Relaxed structures: LaPtAs

In LaPtAs, every La atom was replaced by Ca, Sr or Y. Each began in the structure of LaPtAs, and the atoms and the lattice relaxed within its symmetry.

LaPtAs (P-6m2), relaxed in vdW-DF2 (VASP):
{"group": "P-6m2", "cell": {"a": 4.544, "c": 4.196}, "sites": [["As", "1f", "2/3", "1/3", 0.5], ["La", "1a", 0, 0, 0], ["Pt", "1d", "1/3", "2/3", 0.5]]}

LaPtAs (P-6m2), relaxed in PBEsol+SOC (VASP):
{"group": "P-6m2", "cell": {"a": 4.328, "c": 4.036}, "sites": [["As", "1f", "2/3", "1/3", 0.5], ["La", "1a", 0, 0, 0], ["Pt", "1d", "1/3", "2/3", 0.5]]}

LaPtAs (P-6m2), relaxed in rSCAN (GPAW):
{"group": "P-6m2", "cell": {"a": 4.369, "c": 4.102}, "sites": [["As", "1f", "2/3", "1/3", 0.5], ["La", "1a", 0, 0, 0], ["Pt", "1d", "1/3", "2/3", 0.5]]}

CaPtAs (P-6m2), relaxed in vdW-DF2 (VASP):
{"group": "P-6m2", "cell": {"a": 4.418, "c": 4.144}, "sites": [["As", "1f", "2/3", "1/3", 0.5], ["Ca", "1a", 0, 0, 0], ["Pt", "1d", "1/3", "2/3", 0.5]]}

CaPtAs (P-6m2), relaxed in PBEsol+SOC (VASP):
{"group": "P-6m2", "cell": {"a": 4.209, "c": 4.071}, "sites": [["As", "1f", "2/3", "1/3", 0.5], ["Ca", "1a", 0, 0, 0], ["Pt", "1d", "1/3", "2/3", 0.5]]}

CaPtAs (P-6m2), relaxed in rSCAN (GPAW):
{"group": "P-6m2", "cell": {"a": 4.233, "c": 4.135}, "sites": [["As", "1f", "2/3", "1/3", 0.5], ["Ca", "1a", 0, 0, 0], ["Pt", "1d", "1/3", "2/3", 0.5]]}

SrPtAs (P-6m2), relaxed in vdW-DF2 (VASP):
{"group": "P-6m2", "cell": {"a": 4.468, "c": 4.53}, "sites": [["As", "1f", "2/3", "1/3", 0.5], ["Pt", "1d", "1/3", "2/3", 0.5], ["Sr", "1a", 0, 0, 0]]}

SrPtAs (P-6m2), relaxed in PBEsol+SOC (VASP):
{"group": "P-6m2", "cell": {"a": 4.252, "c": 4.419}, "sites": [["As", "1f", "2/3", "1/3", 0.5], ["Pt", "1d", "1/3", "2/3", 0.5], ["Sr", "1a", 0, 0, 0]]}

SrPtAs (P-6m2), relaxed in rSCAN (GPAW):
{"group": "P-6m2", "cell": {"a": 4.28, "c": 4.485}, "sites": [["As", "1f", "2/3", "1/3", 0.5], ["Pt", "1d", "1/3", "2/3", 0.5], ["Sr", "1a", 0, 0, 0]]}

YPtAs (P-6m2), relaxed in PBEsol (our DFT code):
{"group": "P-6m2", "cell": {"a": 4.241, "c": 3.801}, "sites": [["As", "1f", "2/3", "1/3", 0.5], ["Pt", "1d", "1/3", "2/3", 0.5], ["Y", "1a", 0, 0, 0]]}

YPtAs (P-6m2), relaxed in vdW-DF2 (VASP):
{"group": "P-6m2", "cell": {"a": 4.422, "c": 3.957}, "sites": [["As", "1f", "2/3", "1/3", 0.5], ["Pt", "1d", "1/3", "2/3", 0.5], ["Y", "1a", 0, 0, 0]]}

YPtAs (P-6m2), relaxed in PBEsol+SOC (VASP):
{"group": "P-6m2", "cell": {"a": 4.238, "c": 3.804}, "sites": [["As", "1f", "2/3", "1/3", 0.5], ["Pt", "1d", "1/3", "2/3", 0.5], ["Y", "1a", 0, 0, 0]]}

YPtAs (P-6m2), relaxed in rSCAN (GPAW):
{"group": "P-6m2", "cell": {"a": 4.259, "c": 3.873}, "sites": [["As", "1f", "2/3", "1/3", 0.5], ["Pt", "1d", "1/3", "2/3", 0.5], ["Y", "1a", 0, 0, 0]]}

CaPtAs (P-6m2), held on the lattice of LaPtAs, relaxed in r2SCAN (our DFT code):
{"group": "P-6m2", "cell": {"a": 4.365, "c": 4.105}, "sites": [["As", "1f", "2/3", "1/3", 0.5], ["Ca", "1a", 0, 0, 0], ["Pt", "1d", "1/3", "2/3", 0.5]]}

CaPtAs (P-6m2), held on the lattice of LaPtAs, relaxed in PBEsol (our DFT code):
{"group": "P-6m2", "cell": {"a": 4.332, "c": 4.035}, "sites": [["As", "1f", "2/3", "1/3", 0.5], ["Ca", "1a", 0, 0, 0], ["Pt", "1d", "1/3", "2/3", 0.5]]}

CaPtAs (P-6m2), held on the lattice of LaPtAs, relaxed in vdW-DF2 (VASP):
{"group": "P-6m2", "cell": {"a": 4.544, "c": 4.195}, "sites": [["As", "1f", "2/3", "1/3", 0.5], ["Ca", "1a", 0, 0, 0], ["Pt", "1d", "1/3", "2/3", 0.5]]}

CaPtAs (P-6m2), held on the lattice of LaPtAs, relaxed in PBEsol+SOC (VASP):
{"group": "P-6m2", "cell": {"a": 4.328, "c": 4.036}, "sites": [["As", "1f", "2/3", "1/3", 0.5], ["Ca", "1a", 0, 0, 0], ["Pt", "1d", "1/3", "2/3", 0.5]]}

CaPtAs (P-6m2), held on the lattice of LaPtAs, relaxed in rSCAN (GPAW):
{"group": "P-6m2", "cell": {"a": 4.369, "c": 4.102}, "sites": [["As", "1f", "2/3", "1/3", 0.5], ["Ca", "1a", 0, 0, 0], ["Pt", "1d", "1/3", "2/3", 0.5]]}
